Relaxed structures: P63mc ZnS(0001)A on P-3m1 La2O3(0001)

4 cells of ZnS(0001)A on 4 of La2O3(0001), with [2-1-10] along [11-20]; the film is strained by +3.4% and +3.4% in the plane and −2.0% along its normal. The learned potential PET-MAD placed the film on the substrate, for up to three pairs of terminations. DFT then relaxed up to 6 Å on each side of the interface, with the rest of the substrate held and the rest of the film rigid, and the same atoms of each slab alone.

The strained slab of P63mc ZnS(0001)A alone (32 S and 32 Zn atoms), relaxed in r2SCAN+rVV10:
64
Lattice="7.8482 0 0 -3.9241 6.7967 0 0 0 38.4" pbc="T T F"
S 5.887 3.377 7.339
Zn 5.886 1.421 8.743
Zn -0.265 4.354 8.748
Zn 4.19 4.353 8.747
S 1.961 5.638 9.192
Zn 1.961 1.107 9.587
S 0.038 2.217 9.753
S 3.884 2.217 9.751
S -1.963 5.685 9.754
Zn 1.959 5.636 11.611
Zn 0.01 2.231 12.072
Zn 3.91 2.231 12.07
Zn -1.965 5.652 12.072
S 1.96 3.431 12.658
S 5.884 3.371 12.695
S 0.051 6.739 12.657
S 3.869 6.739 12.658
Zn 1.961 3.369 15.002
Zn 5.885 3.369 15.002
Zn -0.001 6.767 15.002
Zn 3.923 6.767 15.002
S -0.001 2.236 15.715
S 3.923 2.236 15.715
S -1.963 5.634 15.715
S 1.961 5.634 15.715
Zn -0.002 2.236 18.046
Zn 3.923 2.236 18.046
Zn -1.964 5.635 18.046
Zn 1.96 5.635 18.046
S 1.961 1.103 18.755
S 5.885 1.103 18.755
S -0.002 4.502 18.755
S 3.923 4.502 18.755
Zn 1.961 1.103 21.093
Zn 5.886 1.103 21.093
Zn -0.001 4.502 21.093
Zn 3.923 4.502 21.093
S -0.001 2.236 21.805
S 3.923 2.236 21.805
S -1.963 5.634 21.805
S 1.961 5.634 21.805
Zn -0.001 2.236 24.137
Zn 3.923 2.236 24.137
Zn -1.963 5.635 24.137
Zn 1.961 5.635 24.137
S 1.961 3.369 24.845
S 5.885 3.369 24.845
S -0.001 6.768 24.845
S 3.923 6.768 24.845
Zn 1.957 3.373 27.166
Zn 5.885 3.392 27.19
Zn -0.019 6.763 27.189
Zn 3.939 6.76 27.189
S -0.017 2.228 27.904
S 3.935 2.234 27.903
S -1.964 5.639 27.874
S 1.959 5.655 27.904
Zn 0.423 2.49 30.167
Zn 3.494 2.493 30.167
Zn 1.961 5.149 30.167
Zn -1.963 5.647 30.23
S 1.959 1.085 31.035
S -0.027 4.525 31.035
S 3.95 4.527 31.03

The interface (24 La, 36 O, 32 S and 32 Zn atoms), relaxed in r2SCAN+rVV10:
124
Lattice="7.8482 0 0 -3.9241 6.7967 0 0 0 56" pbc="T T F"
O -0.001 2.262 7.46
O 3.923 2.262 7.46
O -1.963 5.66 7.46
O 1.961 5.66 7.46
La 1.959 1.127 8.088
La 5.883 1.127 8.088
La -0.003 4.525 8.088
La 3.921 4.525 8.088
O 0.003 0.007 9.623
O 3.927 0.007 9.623
O -1.959 3.405 9.623
O 1.965 3.405 9.623
La -0.003 2.263 11.118
La 3.921 2.263 11.118
La -1.965 5.662 11.118
La 1.959 5.662 11.118
O 1.964 1.134 11.791
O 5.888 1.134 11.791
O 0.002 4.532 11.791
O 3.926 4.532 11.791
O 0 2.266 13.557
O 3.924 2.266 13.557
O -1.962 5.664 13.557
O 1.962 5.664 13.557
La 1.962 1.133 14.215
La 5.886 1.133 14.215
La 0 4.531 14.215
La 3.924 4.531 14.215
O 0 0 15.706
O 3.924 0 15.706
O -1.962 3.398 15.706
O 1.962 3.398 15.706
La 0 2.266 17.196
La 3.924 2.266 17.196
La -1.962 5.664 17.196
La 1.962 5.664 17.196
O 1.962 1.133 17.854
O 5.886 1.133 17.854
O 0 4.531 17.854
O 3.924 4.531 17.854
O -0.007 2.267 19.512
O 3.921 2.276 19.723
O -1.972 5.66 19.746
O 1.973 5.655 19.763
La 1.89 1.179 20.327
La 5.942 1.178 20.316
La -0.007 4.45 20.314
La 3.935 4.518 20.347
O -1.687 3.222 21.787
O 0.035 0.416 21.899
O 1.615 3.159 21.879
O 3.899 0.04 21.993
O 3.822 4.582 22.741
La -2.005 5.749 23.246
La 1.876 5.72 23.242
La 3.854 2.265 23.287
La -0.097 2.323 23.472
O 0.144 4.663 24.244
O 5.838 0.953 24.268
O 1.972 1.123 24.341
S 5.348 3.75 25.041
Zn 5.801 1.187 26.245
Zn -0.181 4.54 26.21
Zn 1.934 1.14 26.333
Zn 4.021 4.475 26.755
S -0.028 2.263 27
S 1.984 5.617 26.964
S 3.847 2.124 27.258
S -1.896 5.806 27.288
Zn -0.028 2.266 29.382
Zn 1.969 5.642 29.35
Zn 3.906 2.189 29.556
Zn -1.922 5.697 29.579
S 5.904 1.091 30.16
S 1.907 1.156 30.224
S 0.03 4.511 30.163
S 3.929 4.51 30.163
Zn 1.96 1.119 32.51
Zn 5.885 1.119 32.51
Zn -0.002 4.518 32.51
Zn 3.922 4.518 32.51
S 1.961 3.385 33.219
S 5.885 3.385 33.219
S -0.002 6.783 33.219
S 3.923 6.783 33.219
Zn 1.961 3.384 35.557
Zn 5.885 3.384 35.557
Zn -0.001 6.783 35.557
Zn 3.923 6.783 35.557
S 1.961 1.119 36.27
S 5.885 1.119 36.27
S -0.001 4.517 36.27
S 3.923 4.517 36.27
Zn 1.961 1.119 38.601
Zn 5.885 1.119 38.601
Zn -0.001 4.518 38.601
Zn 3.923 4.518 38.601
S -0.001 2.252 39.309
S 3.923 2.252 39.309
S -1.963 5.65 39.309
S 1.961 5.65 39.309
Zn -0.001 2.252 41.647
Zn 3.923 2.252 41.647
Zn -1.963 5.65 41.647
Zn 1.961 5.65 41.647
S 1.961 1.119 42.36
S 5.885 1.119 42.36
S -0.001 4.517 42.36
S 3.923 4.517 42.36
Zn 1.979 1.113 44.692
Zn 5.867 1.114 44.692
Zn -0.002 4.543 44.693
Zn 3.922 4.521 44.71
S 1.96 3.389 45.409
S 5.883 3.39 45.409
S -0.001 6.789 45.37
S 3.922 6.787 45.408
Zn -0.002 0.48 47.68
Zn -1.537 3.148 47.682
Zn 1.532 3.148 47.682
Zn -0.002 6.793 47.732
S 1.986 1.112 48.546
S 5.859 1.112 48.544
S -0.003 4.558 48.548

The strained slab of P63mc ZnS(0001)A alone (32 S and 32 Zn atoms), relaxed in r2SCAN+rVV10:
64
Lattice="7.8482 0 0 -3.9241 6.7967 0 0 0 38.4" pbc="T T F"
S 5.881 3.387 7.324
Zn 5.878 1.435 8.733
Zn -0.277 4.363 8.736
Zn 4.189 4.361 8.733
S 1.954 5.65 9.186
Zn 1.953 1.12 9.644
S 0.025 2.233 9.753
S 3.882 2.232 9.75
S -1.97 5.691 9.752
Zn 1.952 5.648 11.602
Zn -0.046 2.271 12.072
Zn 3.951 2.272 12.07
Zn -1.972 5.607 12.071
S 1.953 1.118 12.719
S 5.876 1.059 12.664
S 0.041 4.545 12.664
S 3.864 4.545 12.664
Zn 1.953 1.116 15.009
Zn 5.877 1.116 15.009
Zn -0.009 4.514 15.009
Zn 3.915 4.514 15.009
S 1.953 3.381 15.718
S 5.877 3.381 15.718
S -0.009 6.78 15.718
S 3.915 6.78 15.718
Zn 1.953 3.381 18.056
Zn 5.877 3.381 18.056
Zn -0.009 6.78 18.056
Zn 3.915 6.78 18.056
S 1.953 1.115 18.768
S 5.877 1.115 18.768
S -0.009 4.514 18.768
S 3.915 4.514 18.768
Zn 1.953 1.116 21.099
Zn 5.877 1.116 21.099
Zn -0.009 4.514 21.099
Zn 3.915 4.514 21.099
S -0.009 2.249 21.808
S 3.915 2.249 21.808
S -1.971 5.647 21.808
S 1.953 5.647 21.808
Zn -0.009 2.248 24.146
Zn 3.915 2.248 24.146
Zn -1.971 5.647 24.146
Zn 1.953 5.647 24.146
S 1.953 1.115 24.859
S 5.877 1.115 24.859
S -0.009 4.514 24.859
S 3.915 4.514 24.859
Zn 1.971 1.11 27.191
Zn 5.859 1.111 27.191
Zn -0.01 4.54 27.191
Zn 3.914 4.518 27.209
S 1.952 3.386 27.908
S 5.876 3.387 27.908
S -0.009 6.786 27.869
S 3.914 6.784 27.906
Zn -0.01 0.477 30.179
Zn -1.545 3.145 30.181
Zn 1.524 3.144 30.181
Zn -0.01 6.79 30.231
S 1.978 1.109 31.045
S 5.851 1.109 31.043
S -0.011 4.555 31.047
